Relaxed structures: I4/mcm Hf2Ge(112) on Pm-3m LaCd(111)

1 cell of Hf2Ge(112) on 2 of LaCd(111), with [11-1] along [10-1]; the film is strained by +3.4% and +2.9% in the plane and −1.4% along its normal. The learned potential PET-MAD placed the film on the substrate, for up to three pairs of terminations. DFT then relaxed up to 6 Å on each side of the interface, with the rest of the substrate held and the rest of the film rigid, and the same atoms of each slab alone.

The interface (12 Cd, 12 Ge, 24 Hf and 12 La atoms), relaxed in r2SCAN+rVV10:
60
Lattice="5.5229 0 0 0 9.5659 0 0 0 40.32" pbc="T T F"
Cd 0.004 3.183 7.183
Cd 2.765 7.966 7.183
La 2.76 1.587 8.063
La 5.522 6.37 8.063
Cd 2.758 4.779 8.97
Cd 5.519 9.562 8.97
La 5.517 3.186 10.321
La 2.756 7.968 10.321
Cd 2.758 1.596 11.375
Cd 5.519 6.379 11.375
La 0 0 12.489
La 2.761 4.783 12.489
Cd 0 3.189 13.617
Cd 2.761 7.972 13.617
La 0.061 6.421 14.653
La 2.705 1.566 14.941
Cd 2.964 4.896 15.64
Cd 5.374 9.431 15.883
La 0.094 3.095 16.953
La 2.548 8.015 17.434
Cd 5.152 6.258 17.803
Cd 3.078 1.543 18.381
La 2.3 4.746 18.734
La 0.25 0.037 19.447
Ge 1.806 7.197 20.501
Ge 1.675 2.479 20.559
Hf 4.559 3.368 20.69
Hf 4.614 6.331 20.715
Hf 3.233 0.054 21.348
Hf 1.684 4.845 22.132
Hf 0.316 1.529 22.83
Ge 3.079 2.444 22.84
Ge 3.084 7.238 22.829
Hf 0.338 8.141 22.819
Hf 4.562 4.841 23.52
Hf 2.985 0.055 24.402
Ge 4.428 2.454 25.098
Hf 1.678 3.364 25.107
Hf 1.684 6.319 25.107
Ge 4.436 7.225 25.096
Hf 0.358 0.056 25.789
Hf 4.319 4.84 26.683
Hf 3.011 1.538 27.368
Ge 0.248 2.438 27.364
Ge 0.246 7.24 27.366
Hf 3.004 8.142 27.359
Hf 1.68 4.84 28.011
Hf 0.151 0.059 28.932
Ge 1.606 2.446 29.626
Hf 4.356 3.361 29.637
Hf 4.358 6.318 29.64
Ge 1.608 7.234 29.623
Hf 3.066 0.058 30.334
Hf 1.432 4.843 31.093
Hf 0.087 1.54 31.802
Hf 0.086 8.139 31.795
Ge 2.894 2.486 32.068
Ge 2.894 7.194 32.072
Hf 4.273 4.838 32.344
Hf 2.887 0.062 33.194

The strained slab of I4/mcm Hf2Ge(112) alone (12 Ge and 24 Hf atoms), relaxed in r2SCAN+rVV10:
36
Lattice="5.5229 0 0 0 9.5659 0 0 0 25.92" pbc="T T F"
Ge 1.905 2.451 6.606
Ge 1.904 7.235 6.606
Hf 4.638 3.358 6.835
Hf 4.637 6.326 6.835
Hf 3.125 0.06 7.426
Hf 1.705 4.843 8.162
Hf 0.342 1.541 8.926
Ge 3.069 2.455 8.919
Ge 3.069 7.231 8.919
Hf 0.341 8.144 8.924
Hf 4.557 4.843 9.575
Hf 2.993 0.06 10.468
Ge 4.454 2.461 11.197
Hf 1.694 3.368 11.189
Hf 1.694 6.318 11.19
Ge 4.455 7.225 11.196
Hf 0.367 0.06 11.873
Hf 4.328 4.843 12.767
Ge 0.257 2.442 13.448
Hf 3.013 8.146 13.444
Hf 3.02 1.542 13.453
Ge 0.254 7.243 13.451
Hf 1.689 4.844 14.096
Hf 0.16 0.062 15.017
Ge 1.615 2.45 15.711
Hf 4.364 3.365 15.721
Hf 4.367 6.322 15.725
Ge 1.617 7.237 15.708
Hf 3.075 0.062 16.419
Hf 1.441 4.847 17.178
Hf 0.096 1.544 17.886
Hf 0.094 8.143 17.88
Ge 2.903 2.49 18.152
Ge 2.902 7.198 18.157
Hf 4.282 4.842 18.428
Hf 2.896 0.066 19.278

The interface (12 Cd, 12 Ge, 24 Hf and 12 La atoms), relaxed in r2SCAN+rVV10:
60
Lattice="5.5229 0 0 0 9.5659 0 0 0 40.32" pbc="T T F"
Cd 0.004 3.183 7.367
Cd 2.765 7.966 7.367
La 2.76 1.587 8.246
La 5.522 6.37 8.246
Cd 2.758 4.779 9.153
Cd 5.519 9.562 9.153
La 5.517 3.186 10.505
La 2.756 7.968 10.505
Cd 2.758 1.596 11.558
Cd 5.519 6.379 11.558
La 0 0 12.673
La 2.761 4.783 12.673
Cd 0 3.189 13.8
Cd 2.761 7.972 13.8
La 2.708 1.603 14.972
La 0.051 6.393 15.021
Cd 2.905 4.751 15.892
Cd 5.361 0.028 15.994
La 2.655 7.947 17.151
La 0.127 3.177 17.257
Cd 3.206 1.391 18.297
Cd 5.107 6.323 18.404
La 2.292 4.586 19.082
La 0.545 9.346 19.291
Hf 4.946 4.544 20.866
Ge 0.887 2.262 21.107
Ge 0.886 6.894 21.113
Hf 3.655 1.383 21.329
Hf 3.641 7.784 21.284
Hf 2.33 4.588 22.18
Hf 0.738 9.363 22.713
Ge 2.164 2.171 23.546
Ge 2.177 7.005 23.542
Hf 4.943 3.09 23.568
Hf 4.951 6.082 23.561
Hf 3.655 9.369 24.184
Hf 2.094 4.588 25.18
Hf 0.766 1.284 25.818
Ge 3.526 2.184 25.814
Ge 3.524 6.986 25.816
Hf 0.759 7.888 25.809
Hf 4.974 4.585 26.496
Hf 3.412 9.369 27.39
Ge 4.861 2.203 28.073
Hf 2.097 3.105 28.066
Hf 2.104 6.067 28.076
Ge 4.864 6.967 28.071
Hf 0.779 9.37 28.713
Hf 4.755 4.587 29.727
Hf 3.465 1.281 30.321
Ge 0.725 2.199 30.329
Ge 0.722 6.972 30.33
Hf 3.463 7.891 30.318
Hf 2.124 4.586 31.206
Hf 0.458 9.371 31.785
Hf 4.696 2.96 32.484
Hf 4.697 6.203 32.483
Ge 1.978 2.175 32.701
Ge 1.977 6.994 32.696
Hf 3.279 9.369 33.026

The strained slab of I4/mcm Hf2Ge(112) alone (12 Ge and 24 Hf atoms), relaxed in r2SCAN+rVV10:
36
Lattice="5.5229 0 0 0 9.5659 0 0 0 25.6" pbc="T T F"
Hf 5.013 4.59 6.747
Ge 0.838 2.199 6.939
Ge 0.837 6.979 6.937
Hf 3.607 1.423 7.261
Hf 3.607 7.752 7.26
Hf 2.316 4.589 7.918
Hf 0.768 9.371 8.548
Ge 2.123 2.204 9.427
Hf 4.898 3.107 9.406
Hf 4.897 6.071 9.406
Ge 2.123 6.973 9.427
Hf 3.634 9.372 10.009
Hf 2.084 4.59 11.022
Hf 0.754 1.288 11.675
Ge 3.514 2.188 11.671
Ge 3.512 6.99 11.673
Hf 0.747 7.892 11.666
Hf 4.962 4.589 12.353
Hf 3.4 9.373 13.247
Ge 4.85 2.207 13.931
Hf 2.085 3.109 13.923
Hf 2.092 6.071 13.933
Ge 4.852 6.971 13.928
Hf 0.767 9.374 14.57
Hf 4.744 4.591 15.585
Hf 3.453 1.285 16.178
Ge 0.713 2.204 16.186
Ge 0.711 6.976 16.187
Hf 3.451 7.895 16.175
Hf 2.112 4.59 17.063
Hf 0.447 9.375 17.642
Hf 4.684 2.964 18.341
Hf 4.686 6.208 18.34
Ge 1.966 2.179 18.558
Ge 1.965 6.998 18.553
Hf 3.267 9.373 18.883

The interface (12 Cd, 12 Ge, 24 Hf and 12 La atoms), relaxed in r2SCAN+rVV10:
60
Lattice="5.5229 0 0 0 9.5659 0 0 0 40.32" pbc="T T F"
La 2.759 4.775 7.374
La 5.521 9.558 7.374
Cd 5.521 3.183 8.37
Cd 2.76 7.966 8.37
La 2.762 1.592 9.456
La 0.001 6.375 9.456
Cd 5.52 0 10.572
Cd 2.759 4.783 10.572
La 5.516 3.186 11.725
La 2.755 7.969 11.725
Cd 2.761 1.594 12.825
Cd 0 6.377 12.825
La 0 0 13.953
La 2.761 4.783 13.953
Cd 0.019 3.169 15.105
Cd 2.728 7.992 15.259
La 5.495 6.376 16.018
La 2.769 1.626 16.238
Cd 2.701 4.894 17.241
Cd 0.051 9.43 17.534
La 5.455 3.121 18.503
La 2.796 7.936 18.799
Cd 0.027 6.347 19.159
Cd 3.05 1.365 19.657
Hf 2.306 4.553 20.184
Hf 0.162 9.388 21
Ge 1.435 2.28 21.549
Ge 1.595 6.969 21.52
Hf 4.367 3.116 21.835
Hf 4.377 6.096 21.803
Hf 3.043 9.377 22.39
Hf 1.499 4.612 23.231
Hf 0.157 1.289 23.907
Ge 2.898 2.194 23.949
Ge 2.91 7.012 23.935
Hf 0.172 7.908 23.897
Hf 4.393 4.605 24.645
Hf 2.835 9.385 25.52
Ge 4.273 2.22 26.206
Hf 1.509 3.122 26.199
Hf 1.516 6.085 26.208
Ge 4.276 6.985 26.204
Hf 0.201 9.385 26.886
Hf 4.162 4.603 27.78
Hf 2.833 1.298 28.439
Ge 0.078 2.198 28.45
Hf 2.829 7.904 28.433
Ge 0.076 7.008 28.452
Hf 1.539 4.605 29.157
Hf 5.484 9.388 30.059
Ge 1.449 2.203 30.726
Hf 4.181 3.107 30.698
Hf 4.187 6.097 30.704
Ge 1.451 7.003 30.726
Hf 2.862 9.388 31.527
Hf 1.528 4.607 32.217
Hf 5.405 1.307 32.812
Hf 5.402 7.89 32.813
Ge 2.657 2.198 33.003
Ge 2.655 7.008 33.006

The strained slab of I4/mcm Hf2Ge(112) alone (12 Ge and 24 Hf atoms), relaxed in r2SCAN+rVV10:
36
Lattice="5.5229 0 0 0 9.5659 0 0 0 25.92" pbc="T T F"
Hf 1.685 4.582 6.613
Hf 0.143 9.365 7.509
Ge 1.524 2.146 7.681
Ge 1.525 7.017 7.682
Hf 4.346 3.114 8.022
Hf 4.347 6.048 8.023
Hf 2.981 9.365 8.743
Hf 1.434 4.582 9.482
Hf 0.132 1.284 10.166
Ge 2.882 2.199 10.202
Ge 2.882 6.964 10.202
Hf 0.132 7.879 10.165
Hf 4.356 4.581 10.902
Hf 2.832 9.364 11.812
Ge 4.248 2.199 12.476
Hf 1.484 3.102 12.469
Hf 1.491 6.064 12.479
Ge 4.251 6.964 12.474
Hf 0.176 9.364 13.156
Hf 4.137 4.582 14.05
Hf 2.808 1.277 14.709
Ge 0.053 2.177 14.72
Ge 0.051 6.987 14.722
Hf 2.804 7.883 14.703
Hf 1.514 4.584 15.427
Hf 5.46 9.367 16.329
Ge 1.425 2.182 16.997
Hf 4.156 3.086 16.968
Hf 4.162 6.076 16.974
Ge 1.426 6.982 16.996
Hf 2.837 9.367 17.797
Hf 1.503 4.586 18.487
Hf 5.38 1.286 19.082
Hf 5.377 7.869 19.084
Ge 2.632 2.177 19.273
Ge 2.63 6.987 19.276
